Relaxed structures from a DFT study of N2O adsorbed on Ru(0001) precovered with 7.9 CO per nm²

They can include metastable forms and reference structures, such as a clean host or a free molecule. Learned potentials proposed many of the starting structures, and made any amorphous part.

A slab (C8N2O9Ru64), relaxed in rev-vdW-DF2 with the first 32 atoms held:
83
Lattice="10.8425 0 0 -5.4212 9.3898 0 0 0 25" pbc="T T F"
Ru 0 1.565 6
Ru 2.711 1.565 6
Ru 5.421 1.565 6
Ru 8.132 1.565 6
Ru -1.355 3.912 6
Ru 1.355 3.912 6
Ru 4.066 3.912 6
Ru 6.777 3.912 6
Ru -2.711 6.26 6
Ru 0 6.26 6
Ru 2.711 6.26 6
Ru 5.421 6.26 6
Ru -4.066 8.607 6
Ru -1.355 8.607 6
Ru 1.355 8.607 6
Ru 4.066 8.607 6
Ru 1.355 0.783 8.138
Ru 4.066 0.783 8.138
Ru 6.777 0.783 8.138
Ru 9.487 0.783 8.138
Ru 0 3.13 8.138
Ru 2.711 3.13 8.138
Ru 5.421 3.13 8.138
Ru 8.132 3.13 8.138
Ru -1.355 5.477 8.138
Ru 1.355 5.477 8.138
Ru 4.066 5.477 8.138
Ru 6.777 5.477 8.138
Ru -2.711 7.825 8.138
Ru 0 7.825 8.138
Ru 2.711 7.825 8.138
Ru 5.421 7.825 8.138
Ru 5.435 1.549 10.202
Ru -0.013 1.56 10.23
Ru -1.336 3.917 10.246
Ru 6.787 3.926 10.247
Ru 0.009 6.239 10.242
Ru 2.717 6.267 10.236
Ru -1.373 8.598 10.246
Ru 8.132 1.549 10.288
Ru 2.713 1.565 10.286
Ru 1.362 3.902 10.28
Ru 4.061 3.92 10.279
Ru 5.424 6.247 10.254
Ru -2.71 6.259 10.262
Ru -4.053 8.61 10.251
Ru 1.362 8.616 10.28
Ru 4.068 8.617 10.262
Ru 5.437 3.186 12.298
Ru -1.369 5.492 12.322
Ru 4.093 5.495 12.344
Ru 6.776 5.484 12.303
Ru -2.708 7.8 12.338
Ru 4.003 0.731 12.382
Ru 1.355 0.765 12.438
Ru 9.455 0.775 12.407
Ru 2.797 3.129 12.395
Ru 0 3.151 12.428
Ru 8.143 3.181 12.396
Ru 1.343 5.456 12.437
Ru -0.041 7.784 12.382
Ru 5.447 7.79 12.403
Ru 2.713 7.861 12.436
Ru 6.764 0.813 12.469
N 5.225 1.646 13.655
C 2.634 0.251 13.942
C 0.113 1.598 13.89
C 2.615 6.3 13.854
C 2.647 9.33 13.946
C 0.36 4.499 13.983
O 3.55 3.001 14.338
C 8.085 3.316 14.305
C 5.548 7.672 14.309
C -0.137 7.75 14.295
N 4.886 2.766 14.358
O 2.875 6.174 15.002
O 2.72 0.049 15.098
O 8.084 0.002 15.124
O -0.021 1.552 15.063
O 0.198 4.579 15.143
O -0.171 7.737 15.444
O 8.051 3.378 15.452
O 5.609 7.612 15.455

A slab (C8N2O9Ru64), relaxed in rev-vdW-DF2 with the first 32 atoms held:
83
Lattice="10.8425 0 0 -5.4212 9.3898 0 0 0 25" pbc="T T F"
Ru 0 1.565 6
Ru 2.711 1.565 6
Ru 5.421 1.565 6
Ru 8.132 1.565 6
Ru -1.355 3.912 6
Ru 1.355 3.912 6
Ru 4.066 3.912 6
Ru 6.777 3.912 6
Ru -2.711 6.26 6
Ru 0 6.26 6
Ru 2.711 6.26 6
Ru 5.421 6.26 6
Ru -4.066 8.607 6
Ru -1.355 8.607 6
Ru 1.355 8.607 6
Ru 4.066 8.607 6
Ru 1.355 0.783 8.138
Ru 4.066 0.783 8.138
Ru 6.777 0.783 8.138
Ru 9.487 0.783 8.138
Ru 0 3.13 8.138
Ru 2.711 3.13 8.138
Ru 5.421 3.13 8.138
Ru 8.132 3.13 8.138
Ru -1.355 5.477 8.138
Ru 1.355 5.477 8.138
Ru 4.066 5.477 8.138
Ru 6.777 5.477 8.138
Ru -2.711 7.825 8.138
Ru 0 7.825 8.138
Ru 2.711 7.825 8.138
Ru 5.421 7.825 8.138
Ru 2.717 1.552 10.245
Ru 4.077 3.888 10.249
Ru 5.442 6.256 10.245
Ru -4.045 8.63 10.234
Ru 0.02 1.563 10.27
Ru 5.42 1.552 10.25
Ru 8.132 1.566 10.257
Ru -1.351 3.898 10.271
Ru 1.354 3.914 10.265
Ru 6.793 3.923 10.282
Ru -2.715 6.259 10.275
Ru 0.004 6.257 10.261
Ru 2.7 6.258 10.272
Ru -1.333 8.601 10.251
Ru 1.37 8.606 10.265
Ru 4.056 8.6 10.266
Ru 1.371 0.76 12.317
Ru 0.003 3.129 12.317
Ru 8.136 3.135 12.32
Ru 1.337 5.454 12.313
Ru 4.032 5.451 12.302
Ru 5.444 7.892 12.302
Ru 4.056 0.779 12.398
Ru 6.818 0.787 12.391
Ru 9.539 0.81 12.422
Ru 2.673 3.138 12.409
Ru 5.454 3.119 12.409
Ru -1.368 5.41 12.434
Ru 6.745 5.481 12.401
Ru -2.704 7.832 12.406
Ru 0.036 7.787 12.399
Ru 2.76 7.775 12.404
N 5.298 6.431 13.645
C 10.203 0.844 14.209
C 7.175 0.715 14.266
C 4.02 0.863 14.299
C 2.296 3.437 14.251
C 5.661 3.412 14.283
C -1.476 4.864 14.252
N 4.144 6.17 14.326
O 3.314 7.255 14.332
C 0.21 7.49 14.275
C -2.939 7.721 14.294
O -0.286 0.866 15.312
O 7.329 0.685 15.409
O 2.088 3.609 15.376
O 5.78 3.581 15.418
O -1.535 4.56 15.369
O 0.304 7.319 15.411
O -3.085 7.636 15.435
O 4.003 0.906 15.451

A slab (C8N2O9Ru64), relaxed in rev-vdW-DF2 with the first 32 atoms held:
83
Lattice="10.8425 0 0 -5.4212 9.3898 0 0 0 25" pbc="T T F"
Ru 0 1.565 6
Ru 2.711 1.565 6
Ru 5.421 1.565 6
Ru 8.132 1.565 6
Ru -1.355 3.912 6
Ru 1.355 3.912 6
Ru 4.066 3.912 6
Ru 6.777 3.912 6
Ru -2.711 6.26 6
Ru 0 6.26 6
Ru 2.711 6.26 6
Ru 5.421 6.26 6
Ru -4.066 8.607 6
Ru -1.355 8.607 6
Ru 1.355 8.607 6
Ru 4.066 8.607 6
Ru 1.355 0.783 8.138
Ru 4.066 0.783 8.138
Ru 6.777 0.783 8.138
Ru 9.487 0.783 8.138
Ru 0 3.13 8.138
Ru 2.711 3.13 8.138
Ru 5.421 3.13 8.138
Ru 8.132 3.13 8.138
Ru -1.355 5.477 8.138
Ru 1.355 5.477 8.138
Ru 4.066 5.477 8.138
Ru 6.777 5.477 8.138
Ru -2.711 7.825 8.138
Ru 0 7.825 8.138
Ru 2.711 7.825 8.138
Ru 5.421 7.825 8.138
Ru -0.007 1.558 10.241
Ru 5.439 1.551 10.217
Ru -1.338 3.916 10.242
Ru 6.794 3.929 10.249
Ru 0.004 6.241 10.231
Ru 5.434 6.253 10.245
Ru -4.055 8.605 10.246
Ru -1.364 8.587 10.241
Ru 8.136 1.543 10.286
Ru 2.712 1.559 10.28
Ru 1.366 3.9 10.271
Ru 4.067 3.924 10.271
Ru -2.701 6.256 10.265
Ru 2.725 6.267 10.259
Ru 1.381 8.616 10.28
Ru 4.062 8.613 10.274
Ru 5.435 3.193 12.302
Ru 4.007 0.721 12.363
Ru 1.368 0.76 12.44
Ru 6.767 0.803 12.405
Ru 9.443 0.756 12.364
Ru 2.8 3.114 12.385
Ru 8.144 3.129 12.382
Ru 0.006 3.151 12.43
Ru -1.334 5.468 12.399
Ru 1.341 5.455 12.439
Ru 4.093 5.5 12.363
Ru 6.747 5.468 12.351
Ru -2.704 7.825 12.403
Ru 0.024 7.812 12.362
Ru 5.404 7.815 12.397
Ru 2.711 7.873 12.374
N 5.25 1.609 13.64
C 2.669 6.058 13.85
C -2.618 6.287 13.83
C 0.176 1.651 13.874
C 2.621 0.126 13.952
C 0.194 4.573 13.973
N 4.891 2.735 14.344
O 3.557 2.942 14.33
C 8.061 3.054 14.297
C 5.36 7.808 14.31
C 0.098 7.909 14.277
O -0.079 1.526 15.023
O -2.789 6.18 14.998
O 2.82 6.224 15.011
O 2.727 0.053 15.121
O 0.107 4.623 15.145
O 8.013 3.008 15.443
O 0.129 7.968 15.424
O 5.357 7.815 15.458

A slab (C8N2O9Ru64), relaxed in rev-vdW-DF2 with the first 32 atoms held:
83
Lattice="10.8425 0 0 -5.4212 9.3898 0 0 0 25" pbc="T T F"
Ru 0 1.565 6
Ru 2.711 1.565 6
Ru 5.421 1.565 6
Ru 8.132 1.565 6
Ru -1.355 3.912 6
Ru 1.355 3.912 6
Ru 4.066 3.912 6
Ru 6.777 3.912 6
Ru -2.711 6.26 6
Ru 0 6.26 6
Ru 2.711 6.26 6
Ru 5.421 6.26 6
Ru -4.066 8.607 6
Ru -1.355 8.607 6
Ru 1.355 8.607 6
Ru 4.066 8.607 6
Ru 1.355 0.783 8.138
Ru 4.066 0.783 8.138
Ru 6.777 0.783 8.138
Ru 9.487 0.783 8.138
Ru 0 3.13 8.138
Ru 2.711 3.13 8.138
Ru 5.421 3.13 8.138
Ru 8.132 3.13 8.138
Ru -1.355 5.477 8.138
Ru 1.355 5.477 8.138
Ru 4.066 5.477 8.138
Ru 6.777 5.477 8.138
Ru -2.711 7.825 8.138
Ru 0 7.825 8.138
Ru 2.711 7.825 8.138
Ru 5.421 7.825 8.138
Ru 5.433 1.533 10.236
Ru 6.799 3.922 10.242
Ru -2.705 6.264 10.25
Ru -1.359 8.58 10.226
Ru 0.002 1.567 10.257
Ru 2.71 1.574 10.271
Ru 8.128 1.56 10.278
Ru -1.337 3.91 10.251
Ru 1.365 3.908 10.267
Ru 4.054 3.92 10.264
Ru 0.009 6.237 10.25
Ru 2.72 6.265 10.262
Ru 5.433 6.255 10.303
Ru -4.056 8.599 10.258
Ru 1.367 8.618 10.268
Ru 4.075 8.601 10.261
Ru 4.033 0.733 12.302
Ru 5.427 3.166 12.288
Ru -2.675 7.83 12.305
Ru 2.702 7.842 12.308
Ru 1.369 0.735 12.41
Ru 9.47 0.729 12.416
Ru 6.744 0.802 12.402
Ru 0.023 3.111 12.393
Ru 2.776 3.114 12.399
Ru 8.138 3.146 12.401
Ru -1.375 5.497 12.41
Ru 1.416 5.482 12.409
Ru 4.082 5.502 12.371
Ru 6.788 5.478 12.363
Ru 0.022 7.82 12.419
Ru 5.434 7.822 12.376
N 5.212 1.599 13.649
C 5.461 6.266 13.808
C 1.742 0.309 14.232
C 9.264 0.261 14.251
N 4.863 2.73 14.329
O 3.516 2.924 14.327
C 0.189 2.985 14.288
C 7.907 3.071 14.294
C 1.82 5.549 14.273
C -1.568 5.71 14.29
C 0.16 8.119 14.295
O 5.464 6.25 14.997
O 1.935 0.061 15.345
O 0.267 2.922 15.437
O 7.778 3.009 15.437
O 2.041 5.599 15.404
O -1.68 5.825 15.433
O 0.247 8.309 15.43
O 3.733 9.385 15.371

A slab (C8N2O9Ru64), relaxed in rev-vdW-DF2 with the first 32 atoms held:
83
Lattice="10.8425 0 0 -5.4212 9.3898 0 0 0 25" pbc="T T F"
Ru 0 1.565 6
Ru 2.711 1.565 6
Ru 5.421 1.565 6
Ru 8.132 1.565 6
Ru -1.355 3.912 6
Ru 1.355 3.912 6
Ru 4.066 3.912 6
Ru 6.777 3.912 6
Ru -2.711 6.26 6
Ru 0 6.26 6
Ru 2.711 6.26 6
Ru 5.421 6.26 6
Ru -4.066 8.607 6
Ru -1.355 8.607 6
Ru 1.355 8.607 6
Ru 4.066 8.607 6
Ru 1.355 0.783 8.138
Ru 4.066 0.783 8.138
Ru 6.777 0.783 8.138
Ru 9.487 0.783 8.138
Ru 0 3.13 8.138
Ru 2.711 3.13 8.138
Ru 5.421 3.13 8.138
Ru 8.132 3.13 8.138
Ru -1.355 5.477 8.138
Ru 1.355 5.477 8.138
Ru 4.066 5.477 8.138
Ru 6.777 5.477 8.138
Ru -2.711 7.825 8.138
Ru 0 7.825 8.138
Ru 2.711 7.825 8.138
Ru 5.421 7.825 8.138
Ru 2.712 1.55 10.248
Ru -4.069 8.624 10.246
Ru 0.011 1.571 10.279
Ru 5.429 1.564 10.257
Ru 8.132 1.56 10.252
Ru -1.351 3.902 10.261
Ru 1.371 3.91 10.26
Ru 4.074 3.899 10.25
Ru 6.779 3.913 10.251
Ru -2.707 6.243 10.26
Ru -0.006 6.268 10.272
Ru 2.709 6.255 10.263
Ru 5.444 6.253 10.254
Ru -1.338 8.604 10.256
Ru 1.366 8.605 10.262
Ru 4.065 8.591 10.252
Ru 1.363 0.756 12.313
Ru 0.007 3.123 12.313
Ru 1.331 5.47 12.327
Ru 6.77 5.469 12.314
Ru 2.71 7.829 12.315
Ru 5.436 7.821 12.298
Ru 4.052 0.758 12.395
Ru 6.799 0.766 12.396
Ru 9.525 0.753 12.428
Ru 2.681 3.116 12.417
Ru 5.42 3.155 12.4
Ru 8.15 3.15 12.416
Ru -1.325 5.466 12.353
Ru 4.062 5.509 12.407
Ru -2.74 7.791 12.409
Ru 0.022 7.794 12.374
N -0.016 5.294 13.947
C 10.071 0.56 14.238
C 3.857 6.101 14.204
C -3.098 7.318 14.218
C 3.887 0.563 14.284
C 6.978 0.606 14.289
C 2.268 3.153 14.272
C 5.353 3.367 14.29
C 8.394 3.379 14.286
O 0.104 7.448 14.412
N 0.106 6.204 14.831
O 3.741 6.41 15.316
O -3.296 7.055 15.329
O 3.801 0.48 15.431
O 7.067 0.522 15.434
O 10.372 0.465 15.354
O 2.024 3.179 15.401
O 5.33 3.472 15.439
O 8.549 3.509 15.423

A slab (C8N2O9Ru64), relaxed in rev-vdW-DF2 with the first 32 atoms held:
83
Lattice="10.8425 0 0 -5.4212 9.3898 0 0 0 25" pbc="T T F"
Ru 0 1.565 6
Ru 2.711 1.565 6
Ru 5.421 1.565 6
Ru 8.132 1.565 6
Ru -1.355 3.912 6
Ru 1.355 3.912 6
Ru 4.066 3.912 6
Ru 6.777 3.912 6
Ru -2.711 6.26 6
Ru 0 6.26 6
Ru 2.711 6.26 6
Ru 5.421 6.26 6
Ru -4.066 8.607 6
Ru -1.355 8.607 6
Ru 1.355 8.607 6
Ru 4.066 8.607 6
Ru 1.355 0.783 8.138
Ru 4.066 0.783 8.138
Ru 6.777 0.783 8.138
Ru 9.487 0.783 8.138
Ru 0 3.13 8.138
Ru 2.711 3.13 8.138
Ru 5.421 3.13 8.138
Ru 8.132 3.13 8.138
Ru -1.355 5.477 8.138
Ru 1.355 5.477 8.138
Ru 4.066 5.477 8.138
Ru 6.777 5.477 8.138
Ru -2.711 7.825 8.138
Ru 0 7.825 8.138
Ru 2.711 7.825 8.138
Ru 5.421 7.825 8.138
Ru 0.01 1.567 10.249
Ru 1.353 3.91 10.246
Ru 4.062 3.913 10.249
Ru -0.001 6.261 10.249
Ru 2.721 1.56 10.259
Ru 5.425 1.556 10.256
Ru 8.13 1.568 10.257
Ru -1.342 3.888 10.251
Ru 6.787 3.919 10.257
Ru -2.714 6.261 10.265
Ru 2.717 6.266 10.255
Ru 5.432 6.251 10.253
Ru -4.06 8.614 10.26
Ru -1.352 8.598 10.304
Ru 1.364 8.605 10.283
Ru 4.056 8.592 10.252
Ru 1.339 0.794 12.303
Ru 6.795 0.765 12.313
Ru -0.008 3.127 12.31
Ru 8.135 3.129 12.305
Ru 6.771 5.474 12.316
Ru 2.691 7.842 12.327
Ru 4.064 0.789 12.379
Ru 9.473 0.809 12.432
Ru 2.687 3.088 12.413
Ru 5.443 3.105 12.425
Ru -1.395 5.448 12.418
Ru 1.33 5.513 12.411
Ru 4.079 5.481 12.403
Ru -2.726 7.824 12.382
Ru 0.009 7.827 12.384
Ru 5.452 7.838 12.423
C -1.359 8.633 13.79
C -1.941 5.28 14.233
C 9.395 1.222 14.283
C 2.46 2.733 14.265
C 5.778 2.771 14.261
C 4.159 5.462 14.301
C 1.099 5.689 14.286
C 5.785 8.035 14.283
O -1.37 8.617 14.985
O -2.241 5.196 15.349
O 9.376 1.481 15.411
O 2.333 2.53 15.398
O 5.957 2.568 15.388
O 0.991 5.78 15.434
O 5.976 8.156 15.417
O 1.705 8.815 15.401
O 4.205 5.447 15.455
N 1.221 8.854 16.494
N 0.76 8.89 17.526

A slab (C8N2O9Ru64), relaxed in rev-vdW-DF2 with the first 32 atoms held:
83
Lattice="10.8425 0 0 -5.4212 9.3898 0 0 0 25" pbc="T T F"
Ru 0 1.565 6
Ru 2.711 1.565 6
Ru 5.421 1.565 6
Ru 8.132 1.565 6
Ru -1.355 3.912 6
Ru 1.355 3.912 6
Ru 4.066 3.912 6
Ru 6.777 3.912 6
Ru -2.711 6.26 6
Ru 0 6.26 6
Ru 2.711 6.26 6
Ru 5.421 6.26 6
Ru -4.066 8.607 6
Ru -1.355 8.607 6
Ru 1.355 8.607 6
Ru 4.066 8.607 6
Ru 1.355 0.783 8.138
Ru 4.066 0.783 8.138
Ru 6.777 0.783 8.138
Ru 9.487 0.783 8.138
Ru 0 3.13 8.138
Ru 2.711 3.13 8.138
Ru 5.421 3.13 8.138
Ru 8.132 3.13 8.138
Ru -1.355 5.477 8.138
Ru 1.355 5.477 8.138
Ru 4.066 5.477 8.138
Ru 6.777 5.477 8.138
Ru -2.711 7.825 8.138
Ru 0 7.825 8.138
Ru 2.711 7.825 8.138
Ru 5.421 7.825 8.138
Ru 0.01 1.568 10.249
Ru -1.335 3.901 10.249
Ru 1.36 8.597 10.245
Ru 8.139 1.55 10.254
Ru 2.72 1.553 10.282
Ru 5.425 1.569 10.259
Ru 1.359 3.912 10.257
Ru 4.074 3.906 10.261
Ru 6.772 3.904 10.263
Ru -2.712 6.242 10.264
Ru 0.004 6.266 10.268
Ru 2.721 6.252 10.253
Ru 5.434 6.258 10.254
Ru -4.063 8.608 10.259
Ru -1.339 8.604 10.281
Ru 4.064 8.598 10.257
Ru 4.057 0.748 12.322
Ru 1.367 0.76 12.318
Ru -0.004 3.114 12.312
Ru 5.422 3.119 12.319
Ru -1.368 5.504 12.313
Ru 6.799 5.481 12.315
Ru -2.678 7.816 12.319
Ru -0.029 7.812 12.318
Ru 6.732 0.785 12.429
Ru 9.517 0.802 12.411
Ru 2.708 3.064 12.432
Ru 8.134 3.164 12.428
Ru 4.095 5.436 12.409
Ru 1.321 5.46 12.418
Ru 2.7 7.81 12.397
Ru 5.473 7.825 12.427
C 2.621 2.43 14.221
C 8.02 3.718 14.244
C 6.334 0.975 14.275
C 9.684 1.078 14.285
C 4.308 5.097 14.267
C 0.891 5.225 14.253
C 2.659 7.78 14.299
C 5.941 7.802 14.267
O 2.571 2.086 15.33
O 6.12 1.099 15.407
O 9.793 1.228 15.426
O 7.954 4.013 15.363
O 4.437 4.909 15.401
O 0.655 5.072 15.377
O 6.191 7.796 15.398
O 2.641 7.768 15.453
O -1.516 8.265 15.953
N -1.806 8.742 17.008
N -2.081 9.194 18.01

A slab (C8N2O9Ru64), relaxed in rev-vdW-DF2 with the first 32 atoms held:
83
Lattice="10.8425 0 0 -5.4212 9.3898 0 0 0 25" pbc="T T F"
Ru 0 1.565 6
Ru 2.711 1.565 6
Ru 5.421 1.565 6
Ru 8.132 1.565 6
Ru -1.355 3.912 6
Ru 1.355 3.912 6
Ru 4.066 3.912 6
Ru 6.777 3.912 6
Ru -2.711 6.26 6
Ru 0 6.26 6
Ru 2.711 6.26 6
Ru 5.421 6.26 6
Ru -4.066 8.607 6
Ru -1.355 8.607 6
Ru 1.355 8.607 6
Ru 4.066 8.607 6
Ru 1.355 0.783 8.138
Ru 4.066 0.783 8.138
Ru 6.777 0.783 8.138
Ru 9.487 0.783 8.138
Ru 0 3.13 8.138
Ru 2.711 3.13 8.138
Ru 5.421 3.13 8.138
Ru 8.132 3.13 8.138
Ru -1.355 5.477 8.138
Ru 1.355 5.477 8.138
Ru 4.066 5.477 8.138
Ru 6.777 5.477 8.138
Ru -2.711 7.825 8.138
Ru 0 7.825 8.138
Ru 2.711 7.825 8.138
Ru 5.421 7.825 8.138
Ru 2.716 1.539 10.267
Ru 8.137 1.547 10.251
Ru 0.011 1.57 10.264
Ru 5.423 1.571 10.267
Ru -1.334 3.903 10.259
Ru 1.361 3.908 10.261
Ru 4.072 3.907 10.261
Ru 6.765 3.902 10.26
Ru -2.704 6.233 10.254
Ru 2.716 6.242 10.256
Ru -0.004 6.269 10.266
Ru 5.438 6.268 10.263
Ru -4.077 8.605 10.262
Ru -1.333 8.605 10.26
Ru 1.358 8.595 10.252
Ru 4.075 8.594 10.253
Ru 1.358 0.757 12.314
Ru 4.066 0.758 12.315
Ru -0.002 3.117 12.32
Ru 5.427 3.119 12.319
Ru -1.355 5.489 12.31
Ru 6.783 5.482 12.31
Ru -0.015 7.813 12.319
Ru 5.435 7.816 12.318
Ru 6.738 0.784 12.426
Ru 9.534 0.785 12.426
Ru 2.712 3.061 12.437
Ru 8.136 3.155 12.428
Ru 1.316 5.458 12.424
Ru 4.113 5.462 12.424
Ru -2.71 7.813 12.439
Ru 2.713 7.804 12.402
C 6.356 0.948 14.28
C 9.895 0.917 14.284
C 2.716 2.628 14.285
C 8.129 3.591 14.276
C 0.915 5.258 14.268
C 4.498 5.279 14.275
C -2.801 7.822 14.335
C 2.693 7.779 14.302
O 10.099 1.001 15.42
O 6.146 1.053 15.413
O 2.715 2.386 15.417
O 8.13 3.837 15.408
O 0.697 5.126 15.399
O 4.712 5.162 15.407
O -2.872 7.823 15.488
O 2.684 7.769 15.457
N -0.044 7.721 17.353
N 0.661 7.204 18.078
O 1.399 6.663 18.836
